Relaxed point defects in Ga3AlP4 (I-42m)

Each is one defect in a periodic cell, named by the atoms that it adds and removes. Nearby atoms may have rearranged, and its site needn't be the most stable one. Unless it was free, the lattice is the bulk crystal's, which may come from another functional.

Pd in place of one Ga atom (Al6Ga17P24Pd, charge -1, atomic moments summing to 1.3 μB), loosely relaxed in r2SCAN:
48
Lattice="2.7296 -8.1888 -5.4589 2.7296 8.1888 -5.4589 8.1888 -2.7296 5.4589" pbc="T T T"
Ga 5.461 -2.711 -8.188
Ga 8.147 0.049 -8.171
Pd 5.415 2.681 -8.184
P 6.816 -4.098 -6.826
P 9.531 -1.359 -6.847
P 4.104 -1.345 -6.824
P 6.838 1.42 -6.771
P 4.146 4.098 -6.763
Al 5.427 -5.452 -5.465
Ga 2.75 -2.742 -5.468
Ga 8.182 -2.725 -5.467
Al 5.486 0.022 -5.459
Ga 8.217 2.711 -5.423
Ga 2.754 2.754 -5.45
Al 5.453 5.469 -5.418
P 12.288 -1.359 -4.184
P 6.807 -6.818 -4.111
P 4.053 -4.133 -4.091
P 9.552 -4.088 -4.107
P 6.821 -1.376 -4.085
P 9.589 1.342 -4.079
P 4.099 1.36 -4.086
P 6.839 4.093 -4.081
P 4.082 6.856 -4.09
Ga 10.957 -2.692 -2.769
Ga 8.181 -5.454 -2.746
Ga 5.422 -2.768 -2.74
Ga 2.726 -0.012 -2.74
Ga 8.208 -0.014 -2.724
Ga 5.466 2.728 -2.726
Ga 10.968 2.678 -2.698
Ga 8.193 5.455 -2.727
P 9.546 -6.816 -1.381
P 6.824 -4.1 -1.36
P 4.081 -1.376 -1.36
P 9.581 -1.365 -1.356
P 1.358 1.355 -1.388
P 6.826 1.353 -1.363
P 9.558 4.067 -1.383
Al 8.184 -8.207 -0.03
Al 8.202 -2.737 -0.007
Ga 5.442 -0.004 -0.009
Al 8.188 2.729 -0.003
P 6.82 -1.369 1.349
P 9.554 -4.119 1.359
P 9.549 1.373 1.37
Ga 8.178 0.003 2.719
Ga 8.166 -2.736 5.429

Pd in place of one Ga atom (Al6Ga17P24Pd, charge +1, atomic moments summing to 1.2 μB), relaxed in r2SCAN:
48
Lattice="2.7296 -8.1888 -5.4589 2.7296 8.1888 -5.4589 8.1888 -2.7296 5.4589" pbc="T T T"
Ga 5.462 -2.739 -8.19
P 6.819 -4.096 -6.818
P 4.098 -1.376 -6.827
P 9.55 -1.361 -6.812
P 6.796 1.378 -6.793
P 4.112 4.073 -6.797
Al 5.451 -5.469 -5.468
Ga 8.183 -2.731 -5.467
Ga 2.727 2.708 -5.453
Al 5.432 -0.012 -5.444
P 6.823 -6.818 -4.098
P 4.083 -4.085 -4.094
P 9.553 -4.09 -4.108
P 6.834 -1.369 -4.098
P 12.296 -1.368 -4.08
P 4.091 1.365 -4.079
P 9.554 1.351 -4.096
P 6.829 4.088 -4.078
P 4.083 6.82 -4.096
Ga 5.449 -8.176 -2.761
Pd 2.74 -5.453 -2.719
Ga 8.19 -5.452 -2.739
Ga 5.452 -2.721 -2.728
Ga 10.914 -2.734 -2.728
Ga 2.729 -0.006 -2.727
Ga 8.188 -0.003 -2.725
Ga 5.462 2.724 -2.721
P 9.557 -6.824 -1.381
P 6.824 -4.096 -1.371
P 4.095 -1.36 -1.36
P 9.557 -1.37 -1.366
P 1.36 1.364 -1.373
P 6.825 1.36 -1.363
P 9.562 4.086 -1.355
Al 8.2 -8.174 -0.012
Ga 10.901 -5.457 -0.024
Ga 5.464 -5.443 -0.002
Al 2.756 -2.728 0.009
Al 8.185 -2.73 -0.007
Ga 0.019 -0.004 -0.016
Ga 5.461 0.001 -0.004
Al 8.189 2.721 -0.002
P 9.56 -4.098 1.358
P 6.823 -1.365 1.357
P 9.559 1.365 1.359
Ga 8.207 -5.472 2.699
Ga 5.468 -2.727 2.715
Ga 8.192 -0.004 2.715

Pd in place of one Ga atom (Al6Ga17P24Pd, charge +3), relaxed in r2SCAN:
48
Lattice="2.7296 -8.1888 -5.4589 2.7296 8.1888 -5.4589 8.1888 -2.7296 5.4589" pbc="T T T"
Ga 5.478 -2.749 -8.171
Pd 5.484 2.751 -8.101
P 6.831 -4.087 -6.785
P 4.11 -1.394 -6.799
P 9.587 -1.372 -6.771
P 6.842 1.328 -6.838
P 4.054 4.133 -6.849
Al 5.478 -5.499 -5.456
Ga 8.198 -2.725 -5.445
Al 5.425 -0.013 -5.434
P 6.861 -6.815 -4.081
P 4.047 -4.132 -4.054
P 9.586 -4.064 -4.089
P 6.825 -1.375 -4.087
P 4.1 1.393 -4.088
P 9.528 1.369 -4.094
P 6.819 4.102 -4.072
P 4.102 6.817 -4.065
P 12.368 -1.314 -4.018
Ga 5.529 -8.218 -2.771
Ga 8.216 -5.432 -2.729
Ga 5.45 -2.715 -2.677
Ga 10.923 -2.723 -2.662
Ga 2.738 0.008 -2.743
Ga 8.166 0.015 -2.718
Ga 5.465 2.735 -2.709
P 9.574 -6.82 -1.375
P 6.835 -4.094 -1.36
P 4.095 -1.333 -1.355
P 9.553 -1.344 -1.362
P 1.381 1.376 -1.372
P 6.831 1.382 -1.351
P 9.562 4.131 -1.323
Al 8.206 -8.129 0.006
Ga 10.871 -5.456 -0.006
Ga 5.448 -5.413 -0.012
Al 2.759 -2.717 -0.005
Al 8.18 -2.704 -0.008
Ga 0.081 0.004 -0.004
Ga 5.486 0.012 -0.004
Ga 10.903 -0.013 0.004
Al 8.205 2.737 0.007
P 9.557 -4.075 1.356
P 6.833 -1.349 1.367
P 9.575 1.38 1.37
Ga 8.144 -5.399 2.668
Ga 5.481 -2.709 2.71
Ga 8.207 0.002 2.719

Pd in place of one Ga atom (Al6Ga17P24Pd, charge -3), relaxed in r2SCAN:
48
Lattice="2.7296 -8.1888 -5.4589 2.7296 8.1888 -5.4589 8.1888 -2.7296 5.4589" pbc="T T T"
Ga 5.459 -2.715 -8.186
Ga 8.14 0.007 -8.118
P 6.835 -4.112 -6.834
P 9.564 -1.383 -6.836
P 4.11 -1.332 -6.832
P 6.826 1.381 -6.82
P 4.133 4.071 -6.82
Ga 8.199 -2.74 -5.46
Al 5.529 0.024 -5.483
Ga 8.198 2.639 -5.461
Ga 2.768 2.786 -5.478
Al 5.411 5.429 -5.47
Al 5.437 -5.42 -5.421
Ga 2.813 -2.743 -5.435
Ga 13.581 -2.72 -5.422
Al 10.948 -0.066 -5.423
P 6.802 -6.847 -4.083
P 4.101 -4.105 -4.083
P 9.533 -4.125 -4.085
P 6.856 -1.369 -4.078
P 12.31 -1.343 -4.082
P 4.106 1.357 -4.105
P 9.612 1.35 -4.064
P 6.84 4.075 -4.12
P 4.095 6.833 -4.09
Ga 5.458 -2.77 -2.777
Ga 10.961 -2.699 -2.795
Pd 2.756 -5.46 -2.744
Ga 8.174 -5.488 -2.715
Ga 2.74 0 -2.722
Ga 8.234 -0.014 -2.729
Ga 5.477 2.725 -2.744
Ga 10.969 2.687 -2.651
Ga 8.182 5.428 -2.73
P 4.099 -1.393 -1.362
P 6.833 1.345 -1.361
P 9.542 4.071 -1.37
P 9.551 -6.827 -1.329
P 6.823 -4.111 -1.347
P 9.582 -1.379 -1.35
P 1.366 1.353 -1.34
Al 8.212 -2.753 0.005
Ga 5.438 -0.012 0.004
Al 8.184 2.722 0.012
P 9.569 -4.115 1.379
P 6.828 -1.378 1.366
P 9.534 1.355 1.388
Ga 8.179 -0.003 2.765

Pd in place of one Ga atom (Al6Ga17P24Pd, charge -2, atomic moments summing to 0.7 μB), relaxed in r2SCAN:
48
Lattice="2.7296 -8.1888 -5.4589 2.7296 8.1888 -5.4589 8.1888 -2.7296 5.4589" pbc="T T T"
Ga 5.449 -2.711 -8.191
Ga 8.11 0.046 -8.151
P 6.823 -4.097 -6.839
P 9.536 -1.354 -6.844
P 4.096 -1.327 -6.842
P 6.775 1.416 -6.778
P 4.161 4.055 -6.789
Ga 2.784 -2.724 -5.469
Ga 8.185 -2.728 -5.469
Ga 13.585 -2.718 -5.454
Al 5.486 0.013 -5.457
Ga 2.759 2.758 -5.464
Al 5.425 -5.407 -5.443
Al 10.934 -0.044 -5.448
Ga 8.193 2.688 -5.448
Al 5.438 5.453 -5.446
P 6.786 -6.82 -4.092
P 4.098 -4.06 -4.104
P 9.526 -4.113 -4.101
P 6.85 -1.358 -4.085
P 12.272 -1.371 -4.107
P 4.092 1.357 -4.085
P 9.593 1.353 -4.079
P 6.834 4.09 -4.093
P 4.075 6.844 -4.102
Pd 2.74 -5.462 -2.761
Ga 5.448 -2.736 -2.77
Ga 10.928 -2.707 -2.791
Ga 8.162 -5.466 -2.727
Ga 2.718 0.007 -2.717
Ga 8.22 -0.007 -2.727
Ga 5.465 2.729 -2.735
Ga 10.986 2.674 -2.689
Ga 8.184 5.448 -2.727
P 9.54 -6.814 -1.352
P 6.81 -4.093 -1.358
P 4.087 -1.373 -1.359
P 9.571 -1.372 -1.354
P 1.348 1.372 -1.354
P 6.824 1.352 -1.362
P 9.556 4.061 -1.379
Al 8.195 -2.74 0.002
Ga 5.429 0.004 0.005
Al 8.18 2.725 0.004
P 9.563 -4.105 1.366
P 6.816 -1.365 1.36
P 9.539 1.363 1.371
Ga 8.169 0.011 2.741

Pd in place of one Ga atom (Al6Ga17P24Pd, atomic moments summing to 0.6 μB), relaxed in r2SCAN:
48
Lattice="2.7296 -8.1888 -5.4589 2.7296 8.1888 -5.4589 8.1888 -2.7296 5.4589" pbc="T T T"
Ga 5.464 -2.718 -8.189
Pd 5.408 2.688 -8.177
P 6.813 -4.094 -6.819
P 4.104 -1.351 -6.83
P 9.522 -1.347 -6.841
P 6.783 1.437 -6.74
P 4.189 4.075 -6.735
Al 5.418 -5.453 -5.473
Ga 8.181 -2.726 -5.467
Al 5.454 -0.001 -5.43
Ga 2.753 2.721 -5.441
Ga 8.212 2.737 -5.414
Al 5.489 5.484 -5.396
P 12.308 -1.376 -4.183
P 6.802 -6.805 -4.111
P 4.03 -4.114 -4.099
P 9.562 -4.086 -4.115
P 6.822 -1.385 -4.081
P 9.582 1.329 -4.088
P 4.095 1.357 -4.065
P 6.84 4.095 -4.054
P 4.076 6.853 -4.092
Ga 8.18 -5.442 -2.754
Ga 10.956 -2.701 -2.767
Ga 5.401 -8.117 -2.735
Ga 5.413 -2.761 -2.733
Ga 2.724 -0.016 -2.731
Ga 8.201 -0.018 -2.719
Ga 5.464 2.724 -2.709
P 9.547 -6.814 -1.4
P 6.819 -4.098 -1.364
P 4.085 -1.368 -1.354
P 9.584 -1.37 -1.362
P 1.356 1.357 -1.391
P 6.829 1.353 -1.358
P 9.577 4.047 -1.391
Al 8.198 -8.198 -0.043
Ga 10.916 -5.457 -0.04
Al 8.194 -2.731 -0.011
Ga 5.444 0.003 -0.006
Al 8.198 2.721 -0.006
P 6.819 -1.362 1.349
P 9.558 -4.112 1.351
P 9.564 1.371 1.363
Ga 8.263 -5.529 2.724
Ga 5.476 -2.726 2.731
Ga 8.186 0 2.708
Ga 8.183 -2.753 5.402

Pd in place of one Ga atom (Al6Ga17P24Pd, charge +2, atomic moments summing to 0.6 μB), relaxed in r2SCAN:
48
Lattice="2.7296 -8.1888 -5.4589 2.7296 8.1888 -5.4589 8.1888 -2.7296 5.4589" pbc="T T T"
Ga 5.476 -2.753 -8.185
P 6.838 1.372 -6.865
P 4.104 4.126 -6.868
P 6.825 -4.099 -6.802
P 4.104 -1.402 -6.814
P 9.574 -1.384 -6.798
Ga 8.197 -2.742 -5.46
Al 5.436 0.002 -5.475
Ga 2.743 2.72 -5.487
Al 5.471 -5.486 -5.436
P 6.857 -6.827 -4.085
P 9.558 -4.113 -4.104
P 6.851 -1.347 -4.121
P 4.106 1.385 -4.105
P 9.552 1.372 -4.118
P 6.829 4.095 -4.094
P 4.099 6.805 -4.09
P 4.104 -4.079 -4.015
P 12.3 -1.398 -4.042
Ga 5.507 -8.22 -2.779
Pd 2.738 -5.453 -2.725
Ga 8.209 -5.462 -2.719
Ga 10.891 -2.773 -2.707
Ga 5.494 -2.674 -2.704
Ga 2.752 0.019 -2.731
Ga 8.198 0.016 -2.743
Ga 5.47 2.73 -2.728
P 9.583 -6.839 -1.364
P 6.854 -4.077 -1.37
P 9.566 -1.355 -1.385
P 4.117 -1.327 -1.358
P 1.377 1.372 -1.355
P 6.843 1.374 -1.377
P 9.564 4.108 -1.353
Al 8.207 -8.176 0.001
Ga 10.889 -5.466 0.011
Ga 5.466 -5.419 -0.036
Al 2.772 -2.719 -0.022
Al 8.2 -2.699 -0.01
Ga 0.044 -0.014 -0.009
Ga 5.497 0.019 -0.009
Al 8.205 2.723 -0.011
P 9.581 1.369 1.348
P 9.573 -4.064 1.356
P 6.839 -1.35 1.361
Ga 8.178 -5.416 2.662
Ga 5.479 -2.721 2.697
Ga 8.22 -0.005 2.717
